Relaxed structures from a DFT study of a recoiling O atom in Si2N2O; sinoite structure, axes c < b < a, bonded to 2 Si, 200-atom cell at 0 K, 80° from pointing at a bonded neighbour, on a line that passes 0.8 Å from the N atom 4.1 Å ahead

They can include metastable forms, forms that only their symmetry keeps from distorting, and reference structures, such as a clean host or a free molecule. Many lattices were held, and may come from another functional. Learned potentials proposed many of the starting structures, and made any amorphous part.

A supercell after a recoil (80 N, 40 O and 80 Si atoms), relaxed in r2SCAN:
200
Lattice="8.8825 -5.4931 9.7056 -13.3237 2.7465 4.8528 0 -10.9861 -9.7056" pbc="T T T"
O 0.026 -9.856 -7.548
Si -1.547 -10.202 -7.309
N -1.913 -10.345 -5.636
N 1.957 -10.346 -5.61
N -2.479 -7.61 -5.625
O -4.419 -9.462 -5.162
O 0.015 -12.184 -5.087
O 0.028 -6.723 -5.139
Si -1.559 -11.852 -4.878
Si 1.591 -11.858 -4.855
Si -5.985 -9.12 -4.888
Si -2.854 -9.119 -4.876
Si -1.539 -6.379 -4.871
N -2 -11.696 -3.223
N 1.973 -11.713 -3.184
N -11.361 -8.967 -3.176
N -6.328 -8.97 -3.213
N -2.515 -8.969 -3.189
N 2.495 -8.969 -3.192
N -10.786 -6.21 -3.174
N -6.942 -6.228 -3.195
N -1.887 -6.234 -3.189
O -4.415 -7.081 -2.754
O 4.51 -12.605 -2.723
O 0.022 -4.338 -2.697
O -0.028 -9.928 -2.639
O -8.837 -9.792 -2.586
Si -5.973 -7.451 -2.463
Si 2.935 -12.939 -2.446
Si -7.262 -10.186 -2.43
Si -1.618 -10.217 -2.408
Si 1.565 -10.209 -2.433
Si -11.728 -7.45 -2.431
Si -2.861 -7.447 -2.445
Si -7.291 -4.711 -2.44
Si -1.543 -4.712 -2.442
N 2.552 -13.082 -0.769
N 6.418 -13.107 -0.794
N -6.708 -10.355 -0.798
N 1.954 -10.337 -0.764
N -6.266 -7.614 -0.774
N -2.573 -7.606 -0.751
N 2.529 -7.593 -0.758
N -6.92 -4.875 -0.771
N -1.908 -4.871 -0.768
N -2.477 -2.118 -0.784
N -2.037 -10.343 -0.728
N -10.774 -4.851 -0.749
N 1.912 -4.852 -0.744
O 4.471 -14.962 -0.302
O 0.031 -12.149 -0.261
O 4.451 -9.481 -0.29
O -0.005 -6.756 -0.288
O -8.845 -6.731 -0.269
O -4.415 -3.972 -0.284
O 0.03 -1.233 -0.27
Si 2.906 -14.606 -0.025
Si 6.041 -14.614 -0.041
Si 1.614 -11.847 -0.015
Si -5.72 -9.114 -0.025
Si -3.081 -9.112 0.011
Si 2.892 -9.109 -0.014
Si -10.416 -6.373 -0.007
Si -7.263 -6.405 -0.029
Si -1.574 -6.396 -0.013
Si 1.558 -6.376 -0.008
Si -11.731 -3.623 -0.007
Si -5.985 -3.634 -0.025
Si -2.845 -3.63 -0.025
Si -1.54 -0.885 -0.026
Si -1.511 -11.792 0.066
N 6.395 -14.464 1.639
N -6.866 -11.718 1.624
N -6.243 -8.986 1.642
N -6.926 -6.248 1.647
N -6.359 -3.489 1.647
N -6.918 -0.728 1.645
N -1.912 -0.732 1.648
N 2.549 -14.455 1.651
N -1.882 -11.697 1.731
N 1.952 -11.706 1.664
N 6.987 -11.726 1.652
N -2.567 -8.973 1.682
N 2.52 -8.966 1.661
N -1.89 -6.226 1.671
N 1.927 -6.22 1.668
N -11.384 -3.475 1.673
N -2.479 -3.479 1.651
N 2.568 -3.473 1.683
N -10.767 -0.743 1.682
O -4.388 -12.64 2.135
O -8.873 -4.396 2.132
O 4.471 -12.586 2.161
O 0.004 -9.816 2.16
O 4.437 -7.114 2.18
O -4.409 -7.049 2.173
O 0.038 -4.333 2.198
O -4.425 -1.629 2.161
Si -2.824 -12.959 2.441
Si 6.039 -12.953 2.403
Si 2.902 -12.938 2.409
Si -7.234 -10.204 2.371
Si -1.566 -10.164 2.444
Si 1.572 -10.192 2.413
Si -5.966 -7.458 2.407
Si 2.868 -7.456 2.419
Si -2.853 -7.439 2.434
Si -10.443 -4.714 2.415
Si -7.301 -4.732 2.388
Si -1.533 -4.702 2.417
Si 1.609 -4.698 2.43
Si -11.74 -1.96 2.425
Si -5.999 -1.975 2.402
Si -2.852 -1.967 2.404
Si -7.271 0.785 2.397
N -2.495 -13.086 4.12
N 2.528 -13.095 4.078
N 6.967 -10.364 4.082
N -1.894 -10.323 4.124
N 1.939 -10.349 4.088
N -6.354 -7.618 4.075
N -2.482 -7.588 4.108
N 2.511 -7.607 4.094
N 6.41 -7.623 4.067
N -6.946 -4.883 4.061
N 2.01 -4.858 4.097
N -1.916 -4.845 4.093
N -6.4 -2.126 4.063
N -2.485 -2.115 4.079
N 2.515 -2.109 4.099
N -10.774 0.636 4.125
N -6.928 0.633 4.073
O -4.445 -3.982 4.533
O -8.891 -1.24 4.518
O 0.015 -12.216 4.576
O -4.408 -9.458 4.579
O 4.456 -9.457 4.565
O 0.021 -6.681 4.581
O 4.526 -3.85 4.562
Si 1.582 -11.867 4.833
Si -5.98 -9.127 4.827
Si 2.887 -9.119 4.838
Si 6.029 -9.127 4.83
Si -7.304 -6.39 4.821
Si 1.594 -6.36 4.847
Si -6.015 -3.64 4.804
Si -2.884 -3.627 4.828
Si 2.938 -3.608 4.844
Si -7.333 -0.877 4.808
Si -1.546 -11.85 4.856
Si -2.847 -9.098 4.863
Si -1.547 -6.347 4.859
Si -10.441 -0.887 4.855
Si -11.729 1.871 4.857
O -4.623 -1.624 6.434
N 2.535 -8.971 6.514
N 6.387 -8.98 6.506
N -2.489 -8.947 6.538
N -6.956 -6.251 6.502
N -1.916 -6.184 6.534
N 1.938 -6.214 6.525
N 6.967 -6.223 6.477
N -6.415 -3.518 6.469
N 2.563 -3.476 6.52
N -2.578 -3.448 6.53
N -7.06 -0.729 6.499
O 0.026 -9.838 7.017
O -4.424 -7.085 7.027
O 4.462 -7.103 7
O 0.005 -4.308 7.016
Si -3.126 -1.873 7.039
Si -6.071 -1.978 7.143
Si 6.033 -7.457 7.245
Si -1.542 -10.187 7.28
Si -5.991 -7.463 7.259
Si 2.894 -7.452 7.261
Si -2.853 -7.429 7.283
Si -7.321 -4.739 7.252
Si -1.573 -4.65 7.283
Si 1.577 -4.688 7.262
Si -10.408 0.799 7.289
O -3.615 -1.569 8.573
N 2.539 -7.607 8.935
N 6.986 -4.866 8.919
N 1.946 -4.846 8.938
N -6.339 -2.134 8.851
N -2.49 -7.595 8.958
N -1.885 -4.86 8.97
N -2.382 -2.151 9.12
O 0.034 -6.737 9.421
O -4.395 -3.977 9.474
Si -7.199 -0.86 9.647
Si -1.525 -6.382 9.707
Si 1.599 -6.37 9.679
Si -5.978 -3.628 9.652
Si -2.832 -3.693 9.787
N -2.473 -3.516 11.447
O 0.04 -4.362 11.867
Si -5.963 -1.979 12.097
Si -1.513 -4.735 12.165

A supercell after a recoil (80 N, 40 O and 80 Si atoms), relaxed in r2SCAN:
200
Lattice="8.8825 -5.4931 9.7056 -13.3237 2.7465 4.8528 0 -10.9861 -9.7056" pbc="T T T"
O 0.046 -9.893 -7.598
Si -1.531 -10.185 -7.326
N -1.883 -10.306 -5.652
N 1.965 -10.348 -5.63
N -2.499 -7.571 -5.631
O 0.039 -12.199 -5.175
O -4.411 -9.464 -5.185
O 0.015 -6.716 -5.145
Si 1.603 -11.861 -4.88
Si -1.52 -11.821 -4.922
Si -5.972 -9.111 -4.885
Si -2.85 -9.091 -4.9
Si -1.547 -6.35 -4.874
N -1.878 -11.642 -3.261
N 1.94 -11.709 -3.198
N -11.308 -8.975 -3.198
N -6.299 -8.969 -3.204
N 2.53 -8.968 -3.206
N -2.513 -8.924 -3.22
N -10.786 -6.219 -3.208
N -6.965 -6.233 -3.197
N -1.898 -6.201 -3.196
O -4.431 -7.046 -2.761
O 4.484 -12.567 -2.696
O 0.012 -4.331 -2.68
O -8.781 -9.863 -2.594
O 0.005 -9.813 -2.618
Si -11.708 -7.466 -2.456
Si -5.98 -7.442 -2.46
Si -2.875 -7.41 -2.462
Si 2.908 -12.932 -2.446
Si -7.195 -10.211 -2.414
Si 1.583 -10.189 -2.442
Si -1.584 -10.14 -2.442
Si -7.311 -4.719 -2.437
Si -1.56 -4.682 -2.441
N 2.509 -13.087 -0.774
N 6.406 -13.078 -0.78
N -6.676 -10.379 -0.773
N -2.065 -10.253 -0.779
N 2.005 -10.336 -0.785
N -6.272 -7.614 -0.77
N -2.601 -7.558 -0.768
N 2.514 -7.596 -0.766
N -10.79 -4.866 -0.768
N -6.927 -4.879 -0.768
N 1.942 -4.861 -0.752
N -1.92 -4.846 -0.766
N -2.494 -2.108 -0.752
O 4.462 -14.908 -0.268
O 0.024 -12.018 -0.296
O -8.842 -6.745 -0.292
O -0.012 -6.73 -0.299
O -4.432 -3.946 -0.264
O 4.466 -9.435 -0.249
O 0.029 -1.218 -0.248
Si 2.891 -14.595 -0.012
Si 6.035 -14.584 -0.021
Si 1.611 -11.824 -0.025
Si -1.54 -11.723 -0.03
Si -5.72 -9.106 -0.01
Si -3.107 -9.062 -0.014
Si 2.896 -9.099 -0.011
Si -10.41 -6.378 -0.023
Si -7.268 -6.405 -0.022
Si -1.582 -6.374 -0.026
Si 1.555 -6.375 -0.012
Si -11.739 -3.638 -0.016
Si -6.007 -3.631 -0.013
Si -2.859 -3.62 -0.006
Si -1.545 -0.874 -0.012
N 6.415 -14.435 1.647
N -1.981 -11.722 1.623
N 2.526 -14.456 1.664
N -6.901 -11.694 1.661
N 1.943 -11.709 1.656
N 6.98 -11.695 1.656
N -6.256 -8.968 1.652
N -2.59 -8.965 1.658
N 2.485 -8.968 1.657
N -6.939 -6.234 1.658
N -1.892 -6.224 1.658
N 1.918 -6.223 1.666
N -11.397 -3.483 1.665
N -6.364 -3.483 1.662
N -2.479 -3.476 1.664
N 2.579 -3.482 1.682
N -10.79 -0.754 1.67
N -6.93 -0.732 1.666
N -1.917 -0.72 1.658
O 4.461 -12.601 2.132
O -0.04 -9.883 2.104
O 4.429 -7.127 2.058
O -4.423 -1.633 2.14
O -4.449 -12.667 2.195
O -4.413 -7.029 2.179
O -8.872 -4.366 2.16
O 0.044 -4.337 2.172
Si -2.876 -12.996 2.391
Si 2.892 -12.938 2.406
Si 6.033 -12.927 2.399
Si -7.259 -10.174 2.389
Si -1.618 -10.201 2.384
Si 1.535 -10.2 2.4
Si 2.871 -7.459 2.4
Si -5.97 -7.44 2.415
Si -2.855 -7.434 2.423
Si -10.443 -4.71 2.412
Si -7.303 -4.717 2.409
Si -1.525 -4.706 2.404
Si 1.612 -4.699 2.424
Si -11.751 -1.97 2.424
Si -5.991 -1.971 2.412
Si -2.851 -1.956 2.402
Si -7.286 0.782 2.42
N -2.482 -13.112 4.069
N 2.534 -13.085 4.082
N -1.927 -10.354 4.069
N 1.883 -10.339 4.08
N 6.965 -10.328 4.089
N -6.353 -7.593 4.083
N -2.47 -7.595 4.092
N 2.547 -7.601 4.087
N 6.211 -7.603 4.087
N -6.927 -4.854 4.083
N -1.898 -4.853 4.074
N 2.011 -4.854 4.092
N -6.34 -2.111 4.09
N -2.481 -2.087 4.075
N 2.555 -2.106 4.094
N -10.768 0.612 4.117
N -6.928 0.636 4.097
O 0.006 -12.236 4.55
O 4.408 -9.559 4.591
O -4.417 -9.443 4.571
O 0.036 -6.694 4.558
O -4.412 -3.964 4.55
O 4.54 -3.876 4.561
O -8.844 -1.244 4.595
Si -1.558 -11.869 4.817
Si 1.564 -11.867 4.827
Si -5.984 -9.102 4.833
Si -2.848 -9.11 4.833
Si 2.856 -9.131 4.833
Si 5.962 -9.139 4.839
Si -7.287 -6.361 4.841
Si -1.532 -6.355 4.844
Si 1.605 -6.359 4.837
Si -5.979 -3.628 4.834
Si -2.842 -3.617 4.804
Si 2.951 -3.611 4.842
Si -11.715 1.859 4.84
Si -10.413 -0.901 4.859
Si -7.277 -0.883 4.854
N -2.491 -8.964 6.509
N 2.494 -8.972 6.508
N 6.348 -8.962 6.515
N -6.927 -6.215 6.513
N -1.899 -6.205 6.522
N 1.92 -6.213 6.52
N 6.842 -6.195 6.538
N -6.334 -3.496 6.519
N -2.479 -3.463 6.471
N 2.554 -3.474 6.515
N -6.893 -0.747 6.529
O 0.01 -9.841 7.022
O -4.412 -7.088 7.025
O -4.383 -1.599 6.968
O 4.406 -7.122 7.054
O 0.001 -4.329 7.11
Si -2.793 -1.914 7.139
Si -7.337 -4.708 7.247
Si -1.556 -10.202 7.26
Si 2.838 -7.464 7.272
Si 5.972 -7.459 7.294
Si -5.983 -7.438 7.269
Si -2.843 -7.449 7.265
Si -1.583 -4.68 7.298
Si 1.583 -4.692 7.277
Si -5.94 -1.991 7.274
Si -10.367 0.785 7.28
N -2.268 -1.991 8.761
N -2.478 -7.624 8.939
N 2.477 -7.62 8.944
N 1.978 -4.856 8.943
N -2.045 -4.881 8.954
N 6.956 -4.853 8.955
N -6.304 -2.183 8.953
O -3.529 -2.429 9.336
O 0.007 -6.646 9.423
Si -1.567 -6.38 9.694
Si 1.584 -6.357 9.697
Si -6.104 -3.723 9.742
Si -7.19 -0.877 9.686
O -4.661 -4.511 9.757
Si -3.15 -3.937 9.874
N -2.535 -3.57 11.433
O 0.025 -4.375 11.867
Si -6.024 -1.97 12.134
Si -1.528 -4.748 12.153
